Relaxed structures from a DFT study of Sc on B's site at the coherent twin boundary on (111) in BN (F-43m)

They can include metastable forms and reference structures, such as a clean host or a free molecule. Learned potentials proposed many of the starting structures, and made any amorphous part.

A guest at one site (B191N192Sc), relaxed in r2SCAN:
384
Lattice="7.6573 -4.4209 0 0 8.8419 0 0 0 33.382" pbc="T T T"
N 6.38 -2.21 1.523
N 0.002 0.001 1.52
N 2.552 0 1.524
N 5.103 0.001 1.52
N 1.277 2.21 1.524
N 3.828 2.21 1.524
N 6.382 2.211 1.523
N -0.001 4.421 1.523
N 2.552 4.418 1.52
N 5.106 4.421 1.523
N 1.276 6.63 1.523
N 3.829 6.63 1.523
B 5.105 -2.948 2.044
B 1.277 -0.737 2.042
B 3.828 -0.737 2.042
B 6.377 -0.735 2.039
B 0 1.473 2.042
B 2.552 1.473 2.045
B 5.104 1.473 2.042
B 1.276 3.683 2.042
B 3.829 3.683 2.042
B 6.386 3.686 2.039
B 0 5.894 2.044
B 2.552 5.889 2.039
N 5.105 -2.948 3.607
N 1.278 -0.739 3.602
N 3.827 -0.739 3.602
N 6.372 -0.732 3.595
N 0 1.475 3.602
N 2.552 1.473 3.609
N 5.105 1.475 3.602
N 1.274 3.683 3.602
N 3.831 3.683 3.602
N 6.391 3.689 3.595
N 0 5.894 3.607
N 2.552 5.883 3.595
B 6.385 -3.681 4.124
B 5.1 -1.472 4.124
B 7.642 -1.465 4.109
B 1.276 0.737 4.127
B 3.829 0.737 4.127
B 6.377 0.74 4.124
B 2.552 2.947 4.127
B 5.12 2.956 4.109
B 1.275 5.152 4.124
B 3.83 5.152 4.124
B 0.005 7.37 4.124
B 2.552 7.35 4.109
N 7.624 -1.455 5.649
N 5.138 2.966 5.649
N 2.552 7.33 5.649
N 6.387 -3.676 5.69
N 5.095 -1.473 5.69
N 1.274 0.735 5.695
N 3.831 0.735 5.695
N 6.375 0.745 5.69
N 2.552 2.95 5.695
N 1.272 5.148 5.69
N 3.833 5.148 5.69
N 0.01 7.369 5.69
B 6.364 -2.201 6.207
B 2.552 -0.061 6.183
B 0.005 0.003 6.216
B 5.1 0.003 6.216
B 7.64 0.009 6.207
B 1.223 2.241 6.183
B 3.882 2.241 6.183
B 6.398 2.22 6.207
B 2.552 4.415 6.216
B 5.122 4.43 6.207
B 1.276 6.611 6.207
B 3.829 6.611 6.207
N 2.552 -0.284 7.68
N 1.03 2.352 7.68
N 4.075 2.352 7.68
N 6.33 -2.196 7.787
N 0.013 0.007 7.785
N 5.092 0.007 7.785
N 7.619 0.036 7.787
N 6.432 2.225 7.787
N 2.552 4.406 7.785
N 5.143 4.457 7.787
N 1.264 6.58 7.787
N 3.841 6.58 7.787
B 5.105 -2.948 8.314
B 7.597 -2.912 8.295
B 3.828 -0.807 8.295
B 6.36 -0.725 8.316
B 5.165 1.509 8.295
B 1.215 3.718 8.295
B 3.89 3.718 8.295
B 6.402 3.696 8.316
B 0 5.894 8.314
B 2.552 5.87 8.316
B 1.277 8.034 8.295
Sc 2.552 1.473 8.373
N 5.105 -2.948 9.906
N 1.283 -0.738 9.905
N 3.822 -0.738 9.905
N 6.376 -0.734 9.901
N 0.003 1.48 9.905
N 5.102 1.48 9.905
N 1.272 3.678 9.905
N 3.833 3.678 9.905
N 6.387 3.687 9.901
N 0 5.894 9.906
N 2.552 5.888 9.901
N 2.552 1.473 10.249
B 6.378 -2.207 10.433
B 0.003 0.001 10.426
B 5.102 0.001 10.426
B 7.652 0 10.433
B 6.384 2.214 10.433
B 2.552 4.417 10.426
B 5.11 4.421 10.433
B 1.278 6.626 10.433
B 3.827 6.626 10.433
B 2.552 -0.017 10.518
B 1.261 2.219 10.518
B 3.844 2.219 10.518
N 6.377 -2.207 12.001
N 0.003 0.001 11.998
N 5.102 0.001 11.998
N 7.652 0.001 12.001
N 6.385 2.214 12.001
N 2.552 4.417 11.998
N 5.11 4.422 12.001
N 1.278 6.626 12.001
N 3.827 6.626 12.001
N 2.552 -0.034 12.06
N 1.247 2.227 12.06
N 3.858 2.227 12.06
B 6.382 -3.681 12.521
B 5.102 -1.474 12.521
B 7.643 -1.466 12.548
B 1.27 0.733 12.549
B 3.835 0.733 12.549
B 6.38 0.74 12.521
B 2.552 2.954 12.549
B 5.119 2.955 12.548
B 1.274 5.155 12.521
B 3.831 5.155 12.521
B 0.003 7.367 12.521
B 2.552 7.352 12.548
N 6.383 -3.683 14.087
N 5.103 -1.474 14.087
N 7.647 -1.468 14.103
N 1.273 0.735 14.102
N 3.832 0.735 14.102
N 6.38 0.738 14.087
N 2.552 2.951 14.102
N 5.115 2.953 14.103
N 1.275 5.155 14.087
N 3.83 5.155 14.087
N 0.002 7.368 14.087
N 2.552 7.356 14.103
B 5.105 -2.948 14.607
B 7.654 -2.946 14.616
B 3.829 -0.741 14.616
B 6.376 -0.734 14.614
B 2.552 1.473 14.618
B 5.109 1.475 14.616
B 1.273 3.686 14.616
B 3.832 3.686 14.616
B 6.386 3.687 14.614
B 0 5.894 14.607
B 2.552 5.889 14.614
B 1.276 8.101 14.616
N 5.105 -2.948 16.17
N 7.656 -2.947 16.175
N 3.829 -0.739 16.175
N 6.378 -0.735 16.174
N 2.552 1.473 16.175
N 5.106 1.474 16.175
N 1.275 3.685 16.175
N 3.83 3.685 16.175
N 6.384 3.686 16.174
N 0 5.894 16.17
N 2.552 5.891 16.174
N 1.276 8.103 16.175
B 6.38 -2.21 16.692
B 0.001 0 16.695
B 2.552 -0.001 16.694
B 5.104 0 16.695
B 7.656 0.001 16.692
B 1.275 2.211 16.694
B 3.83 2.211 16.694
B 6.383 2.211 16.692
B 2.552 4.42 16.695
B 5.106 4.422 16.692
B 1.276 6.63 16.692
B 3.829 6.63 16.692
N 6.38 -2.21 18.253
N 0.001 0 18.254
N 2.552 -0.001 18.253
N 5.104 0 18.254
N 1.276 2.21 18.253
N 3.829 2.21 18.253
N 6.382 2.211 18.253
N -0.001 4.421 18.253
N 2.552 4.42 18.254
N 5.106 4.421 18.253
N 1.276 6.63 18.253
N 3.829 6.63 18.253
B 6.381 -3.684 18.772
B 2.552 -1.474 18.772
B 5.105 -1.474 18.772
B 1.276 0.737 18.773
B 3.829 0.737 18.773
B 6.381 0.737 18.772
B 0 2.947 18.772
B 2.552 2.947 18.773
B 5.105 2.947 18.772
B 1.276 5.157 18.772
B 3.829 5.157 18.772
B 0 7.368 18.772
N 6.381 -3.684 20.332
N 2.552 -1.474 20.332
N 5.105 -1.474 20.332
N 1.276 0.737 20.332
N 3.829 0.737 20.332
N 6.381 0.737 20.332
N 0 2.947 20.332
N 2.552 2.947 20.332
N 5.105 2.947 20.332
N 1.276 5.157 20.332
N 3.829 5.157 20.332
N 0 7.368 20.332
B 5.105 -2.948 20.852
B 1.276 -0.737 20.851
B 3.829 -0.737 20.851
B 6.381 -0.737 20.851
B 0 1.473 20.851
B 2.552 1.473 20.852
B 5.105 1.473 20.851
B 1.276 3.684 20.851
B 3.829 3.684 20.851
B 6.381 3.684 20.851
B 0 5.894 20.852
B 2.552 5.894 20.851
N 5.105 -2.948 22.411
N 1.276 -0.737 22.411
N 3.829 -0.737 22.411
N 6.381 -0.737 22.411
N 0 1.473 22.411
N 2.552 1.473 22.412
N 5.105 1.473 22.411
N 1.276 3.684 22.411
N 3.829 3.684 22.411
N 6.381 3.684 22.411
N 0 5.894 22.411
N 2.552 5.894 22.411
B 3.829 -2.211 22.93
B 6.381 -2.211 22.93
B 0 0 22.93
B 2.552 0 22.931
B 5.105 0 22.93
B 1.276 2.21 22.931
B 3.829 2.21 22.931
B 6.381 2.21 22.93
B 0 4.421 22.93
B 2.552 4.421 22.93
B 5.105 4.421 22.93
B 1.276 6.631 22.93
N 3.829 -2.211 24.49
N 6.381 -2.211 24.49
N 0 0 24.49
N 2.552 0 24.49
N 5.105 0 24.49
N 1.276 2.21 24.49
N 3.829 2.21 24.49
N 6.381 2.21 24.49
N 0 4.421 24.49
N 2.552 4.421 24.49
N 5.105 4.421 24.49
N 1.276 6.631 24.49
B 6.381 -3.684 25.014
B 2.552 -1.474 25.014
B 5.105 -1.474 25.014
B 1.276 0.737 25.014
B 3.829 0.737 25.014
B 6.381 0.737 25.014
B 0 2.947 25.014
B 2.552 2.947 25.014
B 5.105 2.947 25.014
B 1.276 5.157 25.014
B 3.829 5.157 25.014
B 0 7.368 25.014
N 6.381 -3.684 26.586
N 2.552 -1.474 26.586
N 5.105 -1.474 26.586
N 1.276 0.737 26.586
N 3.829 0.737 26.586
N 6.381 0.737 26.586
N 0 2.947 26.586
N 2.552 2.947 26.586
N 5.105 2.947 26.586
N 1.276 5.157 26.586
N 3.829 5.157 26.586
N 0 7.368 26.586
B 3.829 -2.211 27.108
B 6.381 -2.211 27.108
B 0 0 27.108
B 2.552 0 27.108
B 5.105 0 27.108
B 1.276 2.21 27.108
B 3.829 2.21 27.108
B 6.381 2.21 27.108
B 0 4.421 27.108
B 2.552 4.421 27.108
B 5.105 4.421 27.108
B 1.276 6.631 27.108
N 3.829 -2.211 28.667
N 6.381 -2.211 28.667
N 0 0 28.667
N 2.552 0 28.667
N 5.105 0 28.667
N 1.276 2.21 28.667
N 3.829 2.21 28.667
N 6.381 2.21 28.667
N 0 4.421 28.667
N 2.552 4.421 28.667
N 5.105 4.421 28.667
N 1.276 6.631 28.667
B 5.105 -2.948 29.186
B 1.276 -0.737 29.186
B 3.829 -0.737 29.186
B 6.381 -0.737 29.187
B 0 1.473 29.186
B 2.552 1.473 29.186
B 5.105 1.473 29.186
B 1.276 3.684 29.186
B 3.829 3.684 29.186
B 6.381 3.684 29.187
B 0 5.894 29.186
B 2.552 5.894 29.187
N 5.105 -2.948 30.746
N 1.276 -0.737 30.746
N 3.829 -0.737 30.746
N 6.381 -0.737 30.746
N 0 1.473 30.746
N 2.552 1.473 30.746
N 5.105 1.473 30.746
N 1.276 3.684 30.746
N 3.829 3.684 30.746
N 6.381 3.684 30.746
N 0 5.894 30.746
N 2.552 5.894 30.746
B 6.381 -3.684 31.266
B 2.552 -1.474 31.266
B 5.105 -1.474 31.266
B 1.276 0.737 31.265
B 3.828 0.737 31.265
B 6.381 0.737 31.266
B 0 2.947 31.266
B 2.552 2.947 31.265
B 5.105 2.947 31.266
B 1.276 5.157 31.266
B 3.829 5.157 31.266
B 0 7.368 31.266
N 6.381 -3.684 32.825
N 2.552 -1.474 32.826
N 5.105 -1.474 32.825
N 1.277 0.737 32.825
N 3.828 0.737 32.825
N 6.381 0.737 32.825
N 0 2.947 32.826
N 2.552 2.946 32.825
N 5.105 2.947 32.826
N 1.276 5.157 32.825
N 3.829 5.157 32.825
N 0 7.368 32.825
B 3.829 -2.211 33.345
B 6.381 -2.211 33.345
B 0.001 0 33.344
B 2.552 0 33.345
B 5.104 0 33.344
B 1.277 2.21 33.345
B 3.828 2.21 33.345
B 6.381 2.21 33.345
B 0 4.421 33.345
B 2.552 4.42 33.344
B 5.105 4.421 33.345
B 1.276 6.631 33.345

A guest at one site (B191N192Sc), relaxed in r2SCAN:
384
Lattice="7.6573 -4.4209 0 0 8.8419 0 0 0 33.382" pbc="T T T"
N 3.829 -2.211 1.532
N 6.381 -2.211 1.533
N 0 0 1.534
N 2.552 0 1.533
N 5.105 0 1.531
N 1.276 2.21 1.533
N 3.828 2.21 1.532
N 6.381 2.211 1.533
N 0 4.422 1.532
N 2.552 4.421 1.531
N 5.105 4.421 1.533
N 1.276 6.632 1.533
B 5.106 -2.948 2.053
B 1.276 -0.737 2.053
B 3.828 -0.737 2.051
B 6.381 -0.737 2.051
B 0 1.473 2.053
B 2.551 1.473 2.053
B 5.105 1.474 2.051
B 1.276 3.684 2.051
B 3.829 3.684 2.051
B 6.381 3.684 2.053
B 0 5.896 2.053
B 2.552 5.895 2.051
N 5.106 -2.948 3.614
N 1.276 -0.736 3.616
N 3.828 -0.737 3.61
N 6.381 -0.737 3.61
N 0 1.473 3.616
N 2.551 1.473 3.614
N 5.105 1.474 3.61
N 1.276 3.684 3.61
N 3.829 3.684 3.61
N 6.382 3.684 3.616
N 0 5.896 3.614
N 2.552 5.895 3.61
B 6.383 -3.685 4.138
B 2.553 -1.474 4.132
B 5.103 -1.473 4.13
B 1.274 0.736 4.138
B 3.83 0.738 4.13
B 6.381 0.735 4.13
B 0 2.948 4.132
B 2.554 2.948 4.13
B 5.104 2.947 4.132
B 1.276 5.156 4.13
B 3.828 5.159 4.13
B 0 7.371 4.138
N 6.382 -3.685 5.706
N 2.554 -1.475 5.692
N 5.102 -1.472 5.688
N 1.275 0.736 5.706
N 3.832 0.739 5.688
N 6.381 0.733 5.688
N 0 2.949 5.692
N 2.556 2.949 5.688
N 5.103 2.946 5.692
N 1.276 5.154 5.688
N 3.826 5.16 5.688
N 0 7.369 5.706
B 3.828 -2.21 6.212
B 6.375 -2.204 6.209
B 0 0 6.242
B 2.561 0.002 6.209
B 5.105 0 6.209
B 1.282 2.217 6.209
B 3.829 2.211 6.212
B 6.378 2.202 6.209
B 0 4.42 6.212
B 2.552 4.421 6.209
B 5.096 4.423 6.209
B 1.279 6.623 6.209
N 3.832 -2.212 7.78
N 6.368 -2.191 7.758
N 0 0 7.847
N 2.576 0.002 7.758
N 5.105 0 7.771
N 1.29 2.23 7.758
N 3.826 2.209 7.78
N 6.371 2.189 7.758
N 0 4.424 7.78
N 2.552 4.421 7.771
N 5.081 4.423 7.758
N 1.286 6.61 7.758
B 5.106 -2.948 8.299
B 1.355 -0.782 8.287
B 3.848 -0.741 8.305
B 6.374 -0.718 8.305
B 2.551 1.473 8.299
B 5.092 1.458 8.305
B 0 1.564 8.287
B 6.302 3.638 8.287
B 1.283 3.703 8.305
B 3.809 3.68 8.305
B 0 5.896 8.299
B 2.565 5.879 8.305
N 1.561 -0.901 9.778
N 0 1.802 9.778
N 6.096 3.519 9.778
N 5.122 -2.957 9.88
N 3.889 -0.75 9.894
N 6.362 -0.679 9.894
N 5.064 1.428 9.894
N 2.535 1.464 9.88
N 1.295 3.742 9.894
N 3.769 3.671 9.894
N 2.594 5.849 9.894
N 0 5.914 9.88
Sc 0 0 10.346
B 3.851 -2.224 10.417
B 6.375 -2.134 10.402
B 2.622 -0.033 10.402
B 5.105 0 10.424
B 3.806 2.197 10.417
B 6.318 2.166 10.402
B 1.282 2.287 10.402
B 0 4.447 10.417
B 2.552 4.421 10.424
B 5.035 4.388 10.402
B 1.34 6.587 10.402
N 3.836 -2.215 11.987
N 6.386 -2.206 11.988
N 2.554 -0.007 11.988
N 5.105 0 11.996
N 1.271 2.215 11.988
N 3.821 2.206 11.987
N 6.374 2.213 11.988
N 0 4.43 11.987
N 2.552 4.421 11.996
N 5.103 4.414 11.988
N 1.283 6.634 11.988
N 0 0 12.264
B 2.557 -1.476 12.513
B 5.106 -1.473 12.516
B 3.828 0.735 12.516
B 6.38 0.738 12.516
B 2.551 2.948 12.516
B 5.1 2.944 12.513
B 0 2.952 12.513
B 1.277 5.159 12.516
B 3.829 5.156 12.516
B 6.375 -3.681 12.575
B 1.282 0.74 12.575
B 0 7.361 12.575
N 6.357 -3.671 14.124
N 2.553 -1.474 14.081
N 5.103 -1.473 14.084
N 3.83 0.738 14.084
N 6.381 0.735 14.084
N 1.3 0.75 14.124
N 0 2.948 14.081
N 2.554 2.948 14.084
N 5.104 2.947 14.081
N 1.276 5.156 14.084
N 3.827 5.159 14.084
N 0 7.341 14.124
B 5.095 -2.942 14.623
B 1.281 -0.74 14.621
B 3.829 -0.735 14.603
B 6.38 -0.738 14.603
B 0 1.479 14.621
B 2.562 1.479 14.623
B 5.106 1.473 14.603
B 1.278 3.683 14.603
B 3.828 3.685 14.603
B 6.376 3.681 14.621
B 0 5.883 14.623
B 2.551 5.894 14.603
N 5.098 -2.943 16.18
N 1.279 -0.738 16.177
N 3.828 -0.736 16.169
N 6.38 -0.738 16.169
N 0 1.476 16.178
N 2.56 1.478 16.18
N 5.106 1.474 16.169
N 1.277 3.683 16.169
N 3.829 3.685 16.169
N 6.379 3.683 16.178
N 0 5.886 16.18
N 2.551 5.894 16.169
B 3.825 -2.209 16.694
B 6.379 -2.209 16.694
B 0 0 16.694
B 2.555 0.001 16.694
B 5.105 0 16.688
B 1.279 2.212 16.694
B 3.832 2.212 16.694
B 6.381 2.207 16.694
B 0 4.417 16.694
B 2.552 4.421 16.688
B 5.102 4.422 16.694
B 1.276 6.628 16.694
N 3.826 -2.209 18.254
N 6.38 -2.21 18.254
N 0 0 18.254
N 2.553 0 18.254
N 5.105 0 18.252
N 1.277 2.211 18.254
N 3.831 2.212 18.254
N 6.381 2.209 18.254
N 0 4.418 18.254
N 2.552 4.421 18.252
N 5.104 4.421 18.254
N 1.276 6.63 18.254
B 6.38 -3.684 18.773
B 2.552 -1.474 18.774
B 5.104 -1.473 18.773
B 1.277 0.737 18.773
B 3.83 0.737 18.773
B 6.381 0.736 18.773
B 0 2.947 18.774
B 2.553 2.948 18.773
B 5.105 2.947 18.774
B 1.276 5.157 18.773
B 3.828 5.158 18.773
B 0 7.367 18.773
N 6.381 -3.684 20.334
N 2.552 -1.474 20.335
N 5.104 -1.473 20.334
N 1.276 0.737 20.334
N 3.829 0.737 20.334
N 6.381 0.736 20.334
N 0 2.947 20.335
N 2.553 2.947 20.334
N 5.105 2.947 20.335
N 1.276 5.157 20.334
N 3.828 5.158 20.334
N 0 7.368 20.334
B 5.105 -2.947 20.853
B 1.276 -0.737 20.854
B 3.828 -0.737 20.854
B 6.381 -0.737 20.854
B 0 1.473 20.854
B 2.553 1.474 20.853
B 5.105 1.474 20.854
B 1.276 3.684 20.854
B 3.829 3.684 20.854
B 6.381 3.684 20.854
B 0 5.894 20.853
B 2.552 5.894 20.854
N 5.105 -2.947 22.414
N 1.276 -0.737 22.415
N 3.829 -0.737 22.414
N 6.381 -0.737 22.414
N 0 1.473 22.415
N 2.552 1.474 22.414
N 5.105 1.474 22.414
N 1.276 3.684 22.414
N 3.829 3.684 22.414
N 6.381 3.684 22.415
N 0 5.894 22.414
N 2.552 5.894 22.414
B 3.829 -2.211 22.934
B 6.381 -2.211 22.934
B 0 0 22.934
B 2.552 0 22.934
B 5.105 0 22.934
B 1.276 2.21 22.934
B 3.829 2.21 22.934
B 6.381 2.21 22.934
B 0 4.421 22.934
B 2.552 4.421 22.934
B 5.105 4.421 22.934
B 1.276 6.631 22.934
N 3.829 -2.211 24.494
N 6.381 -2.211 24.494
N 0 0 24.494
N 2.552 0 24.494
N 5.105 0 24.494
N 1.276 2.21 24.494
N 3.829 2.21 24.494
N 6.381 2.21 24.494
N 0 4.421 24.494
N 2.552 4.421 24.494
N 5.105 4.421 24.494
N 1.276 6.631 24.494
B 6.381 -3.684 25.018
B 2.552 -1.474 25.018
B 5.105 -1.474 25.018
B 1.276 0.737 25.018
B 3.829 0.737 25.018
B 6.381 0.737 25.018
B 0 2.947 25.018
B 2.552 2.947 25.018
B 5.105 2.947 25.018
B 1.276 5.158 25.018
B 3.829 5.158 25.018
B 0 7.368 25.018
N 6.381 -3.684 26.591
N 2.552 -1.474 26.591
N 5.105 -1.474 26.591
N 1.276 0.737 26.591
N 3.829 0.737 26.591
N 6.381 0.737 26.591
N 0 2.947 26.591
N 2.552 2.947 26.591
N 5.105 2.947 26.591
N 1.276 5.158 26.591
N 3.829 5.158 26.591
N 0 7.368 26.591
B 3.829 -2.21 27.114
B 6.381 -2.21 27.114
B 0 0 27.114
B 2.552 0 27.114
B 5.105 0 27.114
B 1.276 2.21 27.114
B 3.829 2.21 27.114
B 6.381 2.21 27.114
B 0 4.421 27.114
B 2.552 4.421 27.114
B 5.105 4.421 27.114
B 1.276 6.631 27.114
N 3.829 -2.21 28.673
N 6.381 -2.21 28.673
N 0 0 28.673
N 2.552 0 28.673
N 5.105 0 28.673
N 1.276 2.21 28.673
N 3.829 2.21 28.673
N 6.381 2.21 28.673
N 0 4.421 28.673
N 2.552 4.421 28.673
N 5.105 4.421 28.673
N 1.276 6.631 28.673
B 5.105 -2.947 29.193
B 1.276 -0.737 29.193
B 3.829 -0.737 29.193
B 6.381 -0.737 29.193
B 0 1.474 29.193
B 2.552 1.474 29.193
B 5.105 1.474 29.193
B 1.276 3.684 29.193
B 3.829 3.684 29.193
B 6.381 3.684 29.193
B 0 5.895 29.193
B 2.552 5.895 29.193
N 5.105 -2.947 30.754
N 1.276 -0.737 30.754
N 3.829 -0.737 30.754
N 6.381 -0.737 30.754
N 0 1.474 30.754
N 2.552 1.474 30.754
N 5.105 1.474 30.754
N 1.276 3.684 30.754
N 3.829 3.684 30.754
N 6.381 3.684 30.754
N 0 5.895 30.754
N 2.552 5.895 30.754
B 6.381 -3.684 31.273
B 2.552 -1.474 31.273
B 5.105 -1.474 31.273
B 1.276 0.737 31.273
B 3.828 0.737 31.273
B 6.381 0.737 31.273
B 0 2.947 31.273
B 2.552 2.947 31.273
B 5.105 2.947 31.273
B 1.276 5.158 31.273
B 3.829 5.158 31.273
B 0 7.368 31.273
N 6.381 -3.684 32.834
N 2.552 -1.474 32.834
N 5.105 -1.474 32.834
N 1.276 0.737 32.834
N 3.828 0.737 32.834
N 6.381 0.737 32.834
N 0 2.947 32.834
N 2.552 2.947 32.834
N 5.105 2.947 32.834
N 1.276 5.158 32.834
N 3.829 5.158 32.834
N 0 7.368 32.834
B 3.829 -2.211 33.354
B 6.381 -2.211 33.354
B 0 0 33.354
B 2.552 0 33.354
B 5.105 0 33.353
B 1.276 2.21 33.354
B 3.828 2.21 33.354
B 6.381 2.211 33.354
B 0 4.421 33.354
B 2.552 4.421 33.353
B 5.105 4.421 33.354
B 1.276 6.632 33.354
